Relaxed structures from a DFT study of the gas-phase protolysis IrF6 + N2H4 → Ir(NH2NH)F5 + HF

They can include metastable forms and fragments. Learned potentials proposed many of the starting structures.

A free molecule (5 F, 3 H, 1 Ir and 2 N atoms, doublet), relaxed in ωB97X-D3(BJ):
11
pbc="F F F"
Ir 0.011 -0.41 0.958
F -1.031 -1.984 0.892
F 1.05 1.211 0.909
F 1.543 -1.368 0.534
F -1.481 0.597 1.412
F 0.359 -0.688 2.78
N -0.343 -0.114 -0.925
H -0.913 -0.744 -1.487
N 0.141 0.91 -1.555
H 0.713 1.532 -0.981
H -0.047 1.057 -2.536

A free molecule (5 F, 3 H, 1 Ir and 2 N atoms, quartet), relaxed in ωB97X-D3(BJ):
11
pbc="F F F"
Ir 0.64 -0.427 0.779
F -0.693 -1.668 1.057
F 1.872 0.87 0.343
F 1.721 -1.747 -0.028
F -0.492 0.925 1.532
F 1.439 -0.771 2.433
N -0.254 -0.039 -1.016
H -0.03 -0.498 -1.891
N -1.142 0.926 -1.086
H -1.676 1.073 -1.929
H -1.384 1.355 -0.196

The reactants' complex (6 F, 4 H, 1 Ir and 2 N atoms, quartet), relaxed in ωB97X-D3(BJ):
13
pbc="F F F"
Ir -0.647 0.696 -1.403
F 0.852 -0.4 -1.446
F 0.165 1.925 -2.547
F -1.383 -0.182 -2.875
F 0.165 1.57 0.143
F -1.443 -0.617 -0.198
F -2.128 1.753 -1.196
N 0.334 -1.309 1.561
H -0.46 -1.194 0.89
H 0.629 -2.194 1.945
N 1.101 -0.263 1.727
H 1.97 -0.371 2.228
H 0.846 0.585 1.17
